Relaxed crystal structures

K2SrSn4 (Cmcm), relaxed in r2SCAN:
{"group": "Cmcm", "cell": {"a": 7.97, "b": 13.16, "c": 11.321}, "sites": [["Sr", "4a", 0, 0, 0], ["K", "4c", 0, 0.232, 0.25], ["K", "4b", 0, 0.5, 0], ["Sn", "8g", 0.1914, 0.9333, 0.25], ["Sn", "8f", 0, 0.7683, 0.1242]]}

SrMgSn (F-43m), relaxed in r2SCAN:
{"group": "F-43m", "cell": {"a": 7.396}, "sites": [["Sr", "4c", 0.25, 0.25, 0.25], ["Mg", "4d", 0.75, 0.75, 0.75], ["Sn", "4a", 0, 0, 0]]}

SrCa2MgSn2 (I-42d), relaxed in r2SCAN:
{"group": "I-42d", "cell": {"a": 7.497, "c": 14.935}, "sites": [["Sr", "4a", 0, 0, 0], ["Mg", "4b", 0, 0, 0.5], ["Ca", "8c", 0, 0, 0.2517], ["Sn", "8d", 0.2688, 0.25, 0.125]]}

SrCa3Sn2 (Pn-3m), relaxed in r2SCAN:
{"group": "Pn-3m", "origin": 2, "cell": {"a": 7.672}, "sites": [["Sr", "2a", 0.25, 0.25, 0.25], ["Ca", "6d", 0.25, 0.75, 0.75], ["Sn", "4b", 0, 0, 0]]}

SrCa5Sn3 (Imm2), relaxed in r2SCAN:
{"group": "Imm2", "cell": {"a": 5.39, "b": 16.18, "c": 7.625}, "sites": [["Sr", "2a", 0, 0, 0], ["Ca", "4d", 0, 0.3336, 0.0052], ["Ca", "2a", 0, 0, 0.4985], ["Ca", "4d", 0, 0.3315, 0.5062], ["Sn", "2b", 0, 0.5, 0.2439], ["Sn", "4d", 0, 0.1695, 0.2575]]}
